Relaxed crystal structures

Tl5GaS4 (Pmmn), relaxed in r2SCAN+rVV10:
{"group": "Pmmn", "origin": 2, "cell": {"a": 7.824, "b": 9.996, "c": 7.402}, "sites": [["Tl", "2a", 0.25, 0.25, 0.0496], ["Tl", "8g", 0.0302, 0.056, 0.7195], ["Ga", "2b", 0.25, 0.75, 0.8563], ["S", "4e", 0.25, 0.5605, 0.0308], ["S", "4f", 0.5094, 0.25, 0.3158]]}

BiGaF8 (C2/m), relaxed in r2SCAN+rVV10:
{"group": "C2/m", "cell": {"a": 7.267, "b": 7.112, "c": 11.742, "beta": 98.25}, "sites": [["Ga", "4e", 0.25, 0.25, 0], ["Bi", "4i", 0.3137, 0, 0.2973], ["F", "4i", 0.1813, 0, 0.9643], ["F", "4g", 0, 0.3128, 0], ["F", "8j", 0.2737, 0.1978, 0.1594], ["F", "8j", 0.3458, 0.2106, 0.4061], ["F", "4i", 0.5724, 0, 0.2656], ["F", "4i", 0.0405, 0, 0.2767]]}

AuGaF8 (P-1), relaxed in r2SCAN+rVV10:
{"group": "P-1", "cell": {"a": 4.975, "b": 5.102, "c": 10.8, "alpha": 105.11, "beta": 90.3, "gamma": 89.87}, "sites": [["Ga", "1a", 0, 0, 0], ["Ga", "1e", 0.5, 0.5, 0], ["Au", "2i", 0.2488, 0.8971, 0.3054], ["F", "2i", 0.315, 0.1714, 0.9674], ["F", "2i", 0.8146, 0.33, 0.0373], ["F", "2i", 0.0977, 0.0747, 0.176], ["F", "2i", 0.4, 0.5788, 0.1753], ["F", "2i", 0.1042, 0.1857, 0.43], ["F", "2i", 0.3922, 0.7413, 0.4291], ["F", "2i", 0.5632, 0.108, 0.3025], ["F", "2i", 0.9336, 0.6819, 0.2975]]}

NiGaF7 (P-1), relaxed in r2SCAN+rVV10:
{"group": "P-1", "cell": {"a": 4.745, "b": 5.113, "c": 8.464, "alpha": 88.03, "beta": 106.69, "gamma": 90.23}, "sites": [["Ga", "2i", 0.8581, 0.7734, 0.2257], ["Ni", "2i", 0.3393, 0.2723, 0.2069], ["F", "2i", 0.0007, 0.0951, 0.1418], ["F", "2i", 0.6763, 0.448, 0.269], ["F", "2i", 0.5372, 0.9706, 0.2659], ["F", "2i", 0.144, 0.5743, 0.1457], ["F", "2i", 0.617, 0.7518, 1.0047], ["F", "2i", 0.0815, 0.782, 0.4268], ["F", "2i", 0.2989, 0.2917, 0.3999]]}

PdGaF7 (P-1), relaxed in r2SCAN+rVV10:
{"group": "P-1", "cell": {"a": 4.857, "b": 5.295, "c": 8.534, "alpha": 88.77, "beta": 107.74, "gamma": 90.27}, "sites": [["Ga", "2i", 0.8628, 0.7832, 0.2328], ["Pd", "2i", 0.3421, 0.2808, 0.2101], ["F", "2i", 0.9832, 0.0952, 0.1411], ["F", "2i", 0.6994, 0.4658, 0.2794], ["F", "2i", 0.5489, 0.9668, 0.2747], ["F", "2i", 0.1341, 0.5937, 0.1445], ["F", "2i", 0.6104, 0.7517, 0.0146], ["F", "2i", 0.1102, 0.8055, 0.4262], ["F", "2i", 0.2994, 0.3099, 0.4157]]}

PdGaF7 (P-1), relaxed in rev-vdW-DF2:
{"group": "P-1", "cell": {"a": 4.952, "b": 5.355, "c": 8.811, "alpha": 88.24, "beta": 107.5, "gamma": 90.25}, "sites": [["Ga", "2i", 0.8611, 0.7769, 0.2281], ["Pd", "2i", 0.3408, 0.2753, 0.2061], ["F", "2i", 0.9851, 0.0918, 0.1391], ["F", "2i", 0.6955, 0.4569, 0.2741], ["F", "2i", 0.5462, 0.9614, 0.27], ["F", "2i", 0.135, 0.5889, 0.1427], ["F", "2i", 0.6126, 0.7517, 0.0144], ["F", "2i", 0.0943, 0.7946, 0.4202], ["F", "2i", 0.3028, 0.2996, 0.4085]]}

NiGaF7 (P21/c), relaxed in r2SCAN+rVV10:
{"group": "P2_1/c", "cell": {"a": 12.006, "b": 4.753, "c": 6.882, "beta": 94.24}, "sites": [["Ga", "4e", 0.1093, 0.7486, 0.2836], ["Ni", "4e", 0.3226, 0.2482, 0.3482], ["F", "4e", 0.1095, 0.6012, 0.5337], ["F", "4e", 0.972, 0.9328, 0.3142], ["F", "4e", 0.2462, 0.5645, 0.2528], ["F", "4e", 0.1852, 0.0789, 0.3763], ["F", "4e", 0.4463, 0.415, 0.3243], ["F", "4e", 0.3892, 0.9488, 0.4285], ["F", "4e", 0.3206, 0.3905, 0.5971]]}

PdGaF7 (P21/c), relaxed in r2SCAN+rVV10:
{"group": "P2_1/c", "cell": {"a": 12.263, "b": 4.83, "c": 7.08, "beta": 93.95}, "sites": [["Ga", "4e", 0.1055, 0.75, 0.2815], ["Pd", "4e", 0.3218, 0.2489, 0.3513], ["F", "4e", 0.1063, 0.6118, 0.5313], ["F", "4e", 0.971, 0.9325, 0.3086], ["F", "4e", 0.2416, 0.5826, 0.2459], ["F", "4e", 0.1756, 0.0747, 0.3783], ["F", "4e", 0.4548, 0.415, 0.3236], ["F", "4e", 0.3896, 0.9347, 0.4493], ["F", "4e", 0.321, 0.4201, 0.6011]]}

NiGaF7 (Pmma), relaxed in r2SCAN+rVV10:
{"group": "Pmma", "cell": {"a": 6.928, "b": 5.134, "c": 5.967}, "sites": [["Ni", "2e", 0.25, 0, 0.2261], ["Ga", "2b", 0, 0.5, 0], ["F", "2e", 0.25, 0, 0.5171], ["F", "2e", 0.25, 0, 0.9339], ["F", "2f", 0.25, 0.5, 0.8834], ["F", "8l", 0.0681, 0.2497, 0.2261]]}

PdGaF7 (Cmcm), relaxed in r2SCAN+rVV10:
{"group": "Cmcm", "cell": {"a": 5.36, "b": 12.539, "c": 7.111}, "sites": [["Pd", "4c", 0, 0.3936, 0.25], ["Ga", "4a", 0, 0, 0], ["F", "4c", 0, 0.0433, 0.25], ["F", "4c", 0, 0.2437, 0.25], ["F", "4c", 0, 0.5446, 0.25], ["F", "16h", 0.2426, 0.1075, 0.559]]}

PdGaF7 (C2/c), relaxed in r2SCAN+rVV10:
{"group": "I2/a", "cell": {"a": 5.272, "b": 23.989, "c": 7.069, "beta": 96.57}, "sites": [["Ga", "8f", 0.2495, 0.0496, 0.751], ["Pd", "8f", 0.7483, 0.1513, 0.7496], ["F", "4e", 0.25, 0.4238, 0], ["F", "4e", 0.25, 0.0211, 0], ["F", "4e", 0.25, 0.6167, 0], ["F", "4e", 0.25, 0.8143, 0], ["F", "8f", 0.9314, 0.0143, 0.6824], ["F", "8f", 0.5691, 0.0834, 0.8298], ["F", "8f", 0.0841, 0.1142, 0.8253], ["F", "8f", 0.9237, 0.2126, 0.6775], ["F", "8f", 0.4334, 0.1836, 0.682]]}
